Relaxed structures: Ca(111) on SrF2(111) (fluorite structure)

The metal film is strained to fit the substrate, and the learned potential PET-MAD placed it. DFT then relaxed the substrate's upper half and the film's two nearest planes, with the rest of the film rigid.

The interface (28 Ca, 42 F and 21 Sr atoms), relaxed in r2SCAN+rVV10:
91
Lattice="-10.1882 3.5293 0 -8.1506 -7.0586 0 0 0 31.4465" pbc="T T F"
F -12.219 -4.706 5.5
F -8.144 -4.706 5.5
F -14.257 -1.177 5.5
F -10.181 -1.177 5.5
F -6.106 -1.177 5.5
F -2.031 -1.177 5.5
F -8.144 2.352 5.5
Sr -10.184 -5.882 6.324
Sr -16.297 -2.353 6.324
Sr -12.222 -2.353 6.324
Sr -8.146 -2.353 6.324
Sr -4.071 -2.353 6.324
Sr -10.184 1.176 6.324
Sr -6.109 1.176 6.324
F -18.333 -3.529 7.172
F -14.258 -3.529 7.172
F -10.183 -3.529 7.172
F -6.107 -3.529 7.172
F -12.22 0.001 7.172
F -8.145 0.001 7.172
F -4.07 0.001 7.172
F -10.187 -5.883 8.812
F -16.3 -2.354 8.812
F -12.224 -2.354 8.812
F -8.149 -2.354 8.812
F -4.074 -2.354 8.812
F -10.187 1.176 8.812
F -6.111 1.176 8.812
Sr -14.263 -3.529 9.662
Sr -10.188 -3.529 9.662
Sr -6.113 -3.529 9.662
Sr -12.226 0 9.662
Sr -8.151 0 9.662
Sr -4.075 0 9.662
Sr 0 0 9.662
F -12.225 -4.705 10.528
F -8.146 -4.705 10.524
F -14.263 -1.175 10.528
F -10.19 -1.179 10.524
F -6.114 -1.172 10.524
F -2.037 -1.176 10.526
F -8.15 2.353 10.528
F -18.333 -3.53 12.163
F -14.262 -3.526 12.163
F -10.183 -3.536 12.162
F -6.104 -3.518 12.162
F -12.228 0.001 12.164
F -8.159 0.005 12.161
F -4.072 0.007 12.165
Sr -12.22 -4.703 13.016
Sr -8.126 -4.698 13.007
Sr -14.262 -1.169 13.017
Sr -10.194 -1.193 13.007
Sr -6.124 -1.156 13.008
Sr -2.035 -1.174 13.009
Sr -8.152 2.354 13.015
F -10.158 -5.875 13.901
F -16.287 -2.357 13.909
F -12.237 -2.357 13.909
F -8.149 -2.349 13.895
F -4.092 -2.329 13.905
F -10.197 1.152 13.904
F -6.114 1.195 13.908
Ca -10.026 -5.865 16.182
Ca -16.278 -2.396 16.219
Ca -12.276 -2.35 16.218
Ca -8.151 -2.345 16.207
Ca -4.172 -2.214 16.188
Ca -10.26 1.031 16.189
Ca -6.086 1.235 16.219
Ca -7.315 -4.444 19.463
Ca -14.252 -3.487 19.465
Ca -10.394 -1.951 19.463
Ca -6.702 -0.543 19.465
Ca -13.513 0.415 19.549
Ca -3.094 0.994 19.543
Ca -9.837 2.259 19.537
Ca -9.591 -4.154 22.669
Ca -16.578 -3.146 22.669
Ca -5.807 -2.641 22.669
Ca -12.793 -1.633 22.669
Ca -2.023 -1.129 22.669
Ca -9.009 -0.12 22.669
Ca -5.225 1.392 22.669
Ca -8.718 -6.339 25.872
Ca -11.92 -3.818 25.872
Ca -8.136 -2.305 25.872
Ca -15.122 -1.297 25.872
Ca -4.352 -0.793 25.872
Ca -11.338 0.216 25.872
Ca -7.554 1.728 25.872

The strained film alone (28 Ca atoms), relaxed in r2SCAN+rVV10:
28
Lattice="-10.1882 3.5293 0 -8.1506 -7.0586 0 0 0 31.4465" pbc="T T F"
Ca -9.949 -5.873 16.233
Ca -4.21 -2.149 16.236
Ca -8.153 -2.341 16.329
Ca -10.302 0.976 16.258
Ca -16.249 -2.409 16.355
Ca -12.303 -2.36 16.366
Ca -6.08 1.271 16.36
Ca -7.326 -4.444 19.501
Ca -14.255 -3.487 19.527
Ca -10.387 -1.941 19.507
Ca -6.699 -0.554 19.506
Ca -13.506 0.407 19.531
Ca -3.105 1.002 19.529
Ca -9.833 2.269 19.533
Ca -9.591 -4.154 22.669
Ca -16.578 -3.146 22.669
Ca -5.807 -2.641 22.669
Ca -12.793 -1.633 22.669
Ca -2.023 -1.129 22.669
Ca -9.009 -0.12 22.669
Ca -5.225 1.392 22.669
Ca -8.718 -6.339 25.872
Ca -11.92 -3.818 25.872
Ca -8.136 -2.305 25.872
Ca -15.122 -1.297 25.872
Ca -4.352 -0.793 25.872
Ca -11.338 0.216 25.872
Ca -7.554 1.728 25.872

The substrate's slab alone (42 F and 21 Sr atoms), relaxed in r2SCAN+rVV10:
63
Lattice="-10.1882 3.5293 0 -8.1506 -7.0586 0 0 0 31.4465" pbc="T T F"
F -12.219 -4.706 5.5
F -8.144 -4.706 5.5
F -14.257 -1.177 5.5
F -10.181 -1.177 5.5
F -6.106 -1.177 5.5
F -2.031 -1.177 5.5
F -8.144 2.352 5.5
Sr -10.184 -5.882 6.324
Sr -16.297 -2.353 6.324
Sr -12.222 -2.353 6.324
Sr -8.146 -2.353 6.324
Sr -4.071 -2.353 6.324
Sr -10.184 1.176 6.324
Sr -6.109 1.176 6.324
F -18.333 -3.529 7.172
F -14.258 -3.529 7.172
F -10.183 -3.529 7.172
F -6.107 -3.529 7.172
F -12.22 0.001 7.172
F -8.145 0.001 7.172
F -4.07 0.001 7.172
F -10.187 -5.883 8.812
F -16.3 -2.354 8.812
F -12.224 -2.354 8.812
F -8.149 -2.354 8.812
F -4.074 -2.354 8.812
F -10.187 1.176 8.812
F -6.111 1.176 8.812
Sr -14.263 -3.529 9.662
Sr -10.188 -3.529 9.662
Sr -6.113 -3.529 9.662
Sr -12.226 0 9.662
Sr -8.151 0 9.662
Sr -4.075 0 9.662
Sr 0 0 9.662
F -12.225 -4.706 10.514
F -8.149 -4.706 10.514
F -14.262 -1.176 10.514
F -10.187 -1.176 10.514
F -6.112 -1.176 10.514
F -2.036 -1.176 10.514
F -8.149 2.353 10.514
F -14.262 -3.533 12.153
F -10.187 -3.533 12.153
F -6.111 -3.533 12.153
F -12.224 -0.004 12.153
F -8.149 -0.004 12.153
F -4.074 -0.004 12.153
F -10.187 3.525 12.153
Sr -12.226 -4.708 13.002
Sr -8.151 -4.708 13.002
Sr -14.264 -1.179 13.002
Sr -10.189 -1.179 13.002
Sr -6.114 -1.179 13.002
Sr -2.038 -1.179 13.002
Sr -8.151 2.35 13.002
F -10.188 -5.885 13.824
F -16.301 -2.355 13.824
F -12.226 -2.355 13.824
F -8.15 -2.355 13.824
F -4.075 -2.355 13.824
F -10.188 1.174 13.824
F -6.113 1.174 13.824

The strained film alone (28 Ca atoms), relaxed in r2SCAN+rVV10:
28
Lattice="-10.1882 3.5293 0 -8.1506 -7.0586 0 0 0 31.4465" pbc="T T F"
Ca -8.401 -5.865 16.165
Ca -11.603 -3.344 16.166
Ca -7.819 -1.832 16.165
Ca -14.805 -0.823 16.165
Ca -4.035 -0.319 16.165
Ca -11.021 0.689 16.165
Ca -7.237 2.202 16.165
Ca -10.725 -5.534 19.266
Ca -6.941 -4.022 19.266
Ca -13.927 -3.013 19.266
Ca -3.156 -2.509 19.266
Ca -10.143 -1.501 19.266
Ca -6.358 0.012 19.266
Ca -9.56 2.533 19.266
Ca -13.055 -5.202 22.447
Ca -9.271 -3.69 22.447
Ca -16.257 -2.681 22.447
Ca -5.486 -2.177 22.447
Ca -12.473 -1.169 22.447
Ca -1.702 -0.665 22.447
Ca -8.688 0.344 22.447
Ca -8.397 -5.875 25.651
Ca -11.599 -3.354 25.651
Ca -7.815 -1.841 25.651
Ca -14.801 -0.833 25.651
Ca -4.031 -0.329 25.651
Ca -11.017 0.68 25.651
Ca -7.233 2.192 25.651
